Relaxed structures: RbRuS2

In RbRuS2 at 1.5 GPa, every S atom was replaced by O, Se or Te. Each began in the structure of RbRuS2, and the atoms and the lattice relaxed at 1.5 GPa within its symmetry.

RbRuO2 (C2/c), at 1.5 GPa, spin-polarized, relaxed in r2SCAN (VASP):
{"group": "C2/c", "cell": {"a": 7.298, "b": 9.336, "c": 5.051, "beta": 117.78}, "sites": [["O", "8f", 0.2093, 0.4356, 0.6531], ["Rb", "4e", 0, 0.1561, 0.75], ["Ru", "4e", 0, 0.4867, 0.25]]}

RbRuO2 (C2/c), at 1.5 GPa, spin-polarized, relaxed in PBEsol (VASP):
{"group": "C2/c", "cell": {"a": 7.259, "b": 9.326, "c": 4.967, "beta": 117.55}, "sites": [["O", "8f", 0.2131, 0.4383, 0.6563], ["Rb", "4e", 0, 0.158, 0.75], ["Ru", "4e", 0, 0.4872, 0.25]]}

RbRuSe2 (C2/c), at 1.5 GPa, relaxed in r2SCAN (VASP):
{"group": "C2/c", "cell": {"a": 7.188, "b": 11.636, "c": 5.651, "beta": 113.52}, "sites": [["Rb", "4e", 0, 0.1418, 0.75], ["Ru", "4e", 0, 0.4989, 0.75], ["Se", "8f", 0.2056, 0.3855, 0.6025]]}

RbRuSe2 (C2/c), at 1.5 GPa, relaxed in PBEsol (VASP):
{"group": "C2/c", "cell": {"a": 7.031, "b": 11.362, "c": 5.619, "beta": 113.88}, "sites": [["Rb", "4e", 0, 0.1413, 0.75], ["Ru", "4e", 0, 0.4981, 0.75], ["Se", "8f", 0.211, 0.3829, 0.6028]]}

RbRuTe2 (C2/c), at 1.5 GPa, relaxed in r2SCAN (VASP):
{"group": "C2/c", "cell": {"a": 7.427, "b": 12.472, "c": 5.999, "beta": 114.62}, "sites": [["Rb", "4e", 0, 0.139, 0.75], ["Ru", "4e", 0, 0.4979, 0.75], ["Te", "8f", 0.2109, 0.3822, 0.6037]]}

RbRuTe2 (C2/c), at 1.5 GPa, relaxed in PBEsol (VASP):
{"group": "C2/c", "cell": {"a": 7.224, "b": 12.213, "c": 5.958, "beta": 115.29}, "sites": [["Rb", "4e", 0, 0.1386, 0.75], ["Ru", "4e", 0, 0.4967, 0.75], ["Te", "8f", 0.2165, 0.3793, 0.6042]]}
